Relaxed structures from a DFT study of a free-standing 0.61 nm thick (110) film of NiAl (Pm-3m); 3 atomic layers, with 8.6 H atoms/nm² adsorbed in an ordered layer on the top face

They can include metastable forms, forms that only their symmetry keeps from distorting, and reference structures, such as a clean host or a free molecule. Many lattices were held, and may come from another functional.

A film (3 Al, 1 H and 3 Ni atoms), relaxed in PBEsol:
7
Lattice="2.8616 0 0 0 4.0469 0 0 0 19" pbc="T T F"
Al 1.434 2.03 7.358
Ni 0.003 0.008 7.505
Al 1.435 4.046 9.395
Ni 0.004 2.022 9.512
Ni 0.005 4.038 11.245
Al 1.436 2.009 11.611
H 1.439 2.084 13.233

A film (3 Al, 1 H and 3 Ni atoms), relaxed in PBEsol:
7
Lattice="2.8616 0 0 0 4.0469 0 0 0 19" pbc="T T F"
Al 1.438 1.93 7.402
Ni 0.007 3.956 7.595
Ni 0.005 1.933 9.539
Al 1.436 3.951 9.491
Ni 0.004 3.852 11.434
Al 1.435 1.823 11.589
H 0.001 0.814 12.635

A film (3 Al, 1 H and 3 Ni atoms), relaxed in PBEsol:
7
Lattice="2.8616 0 0 0 4.0469 0 0 0 19" pbc="T T F"
Al 1.395 2.152 7.414
Ni 2.826 0.129 7.556
Al 1.401 0.137 9.462
Ni 2.831 2.162 9.566
Ni 2.837 0.134 11.496
Al 1.405 2.162 11.544
H 1.408 0.256 12.41

A film (3 Al, 1 H and 3 Ni atoms), relaxed in PBEsol:
7
Lattice="2.8616 0 0 0 4.0469 0 0 0 19" pbc="T T F"
Al 1.435 2.076 7.296
Ni 0.004 0.052 7.44
Al 1.435 0.052 9.343
Ni 0.004 2.076 9.447
Ni 0.004 0.052 11.378
Al 1.435 2.076 11.428
H 1.435 0.052 12.294

A film (3 Al, 1 H and 3 Ni atoms), relaxed in r2SCAN:
7
Lattice="2.8616 0 0 0 4.0469 0 0 0 19" pbc="T T F"
Al 1.435 2.076 7.301
Ni 0.004 0.052 7.438
Al 1.435 0.052 9.342
Ni 0.004 2.076 9.448
Ni 0.004 0.052 11.384
Al 1.435 2.076 11.418
H 1.435 0.052 12.295

A film (3 Al, 1 H and 3 Ni atoms), relaxed in r2SCAN:
7
Lattice="2.8616 0 0 0 4.0469 0 0 0 19" pbc="T T F"
Al 1.435 1.857 7.291
Ni 0.004 3.879 7.47
Ni 0.004 1.838 9.423
Al 1.435 3.868 9.37
Ni 0.004 3.953 11.32
Al 1.435 1.938 11.463
H 0.004 2.95 12.515
